Relaxed surfaces of FeNbO4 (Pbcn)

Miller indices refer to the conventional cell with roughly a = 4.7 Å, b = 5.6 Å, c = 10.1 Å. A slab's termination, or an adsorbate's site, needn't be the most stable one. Unless it was free, the lattice is the bulk crystal's, which may come from another functional.

A (100) slab (12 Fe, 12 Nb and 48 O atoms), relaxed in r2SCAN+U:
72
Lattice="5.6515 0 0 0 10.0113 0 0 0 29.0804" pbc="T T F"
O 4.233 4.144 7.429
O 1.418 9.149 7.429
O 2.108 2.096 7.495
O 3.545 7.102 7.495
O 4.732 1.181 7.975
O 0.921 6.186 7.976
Fe 0.893 0.812 8.084
Fe 4.759 5.818 8.084
Nb 3.655 2.675 8.333
Nb 1.997 7.68 8.333
O 5.279 2.956 9.808
O 0.372 7.962 9.808
O 1.486 0.82 9.935
O 2.608 3.327 9.914
O 4.165 5.826 9.935
O 3.043 8.332 9.914
Nb 0.921 2.48 10.944
Nb 4.73 7.486 10.944
Fe 3.037 4.756 11.16
Fe 2.615 9.762 11.16
O 1.339 4.107 11.97
O 4.313 9.113 11.97
O 2.699 1.547 12.071
O 2.952 6.553 12.071
O 5.552 1.568 12.308
O 0.099 6.573 12.308
O 4.234 3.978 12.382
O 1.418 8.983 12.382
Fe 0.038 4.856 13.346
Fe 5.613 9.861 13.346
Nb 3.791 2.292 13.377
Nb 1.861 7.297 13.378
O 4.155 0.698 14.384
O 1.496 5.704 14.384
O 5.503 3.166 14.47
O 0.148 8.172 14.47
O 2.677 3.166 14.611
O 2.974 8.172 14.611
O 1.33 0.698 14.697
O 4.322 5.704 14.697
Nb 0.965 2.292 15.703
Fe 2.864 4.856 15.734
Nb 4.687 7.297 15.703
Fe 2.787 9.861 15.734
O 1.408 3.978 16.698
O 4.243 8.983 16.698
O 2.726 1.568 16.772
O 2.925 6.573 16.772
O 5.525 1.547 17.009
O 0.126 6.553 17.009
O 4.165 4.107 17.111
O 1.487 9.112 17.111
Fe 0.211 4.756 17.92
Fe 5.441 9.762 17.92
Nb 3.747 2.48 18.136
Nb 1.905 7.486 18.136
O 4.312 0.821 19.145
O 1.339 5.826 19.145
O 5.434 3.327 19.166
O 0.217 8.332 19.166
O 2.453 2.956 19.273
O 3.198 7.962 19.272
Nb 0.829 2.675 20.748
Nb 4.822 7.681 20.748
Fe 3.718 0.812 20.996
Fe 1.933 5.818 20.996
O 1.905 1.18 21.105
O 3.746 6.187 21.105
O 4.933 2.097 21.586
O 0.718 7.102 21.586
O 1.408 4.143 21.651
O 4.244 9.149 21.651
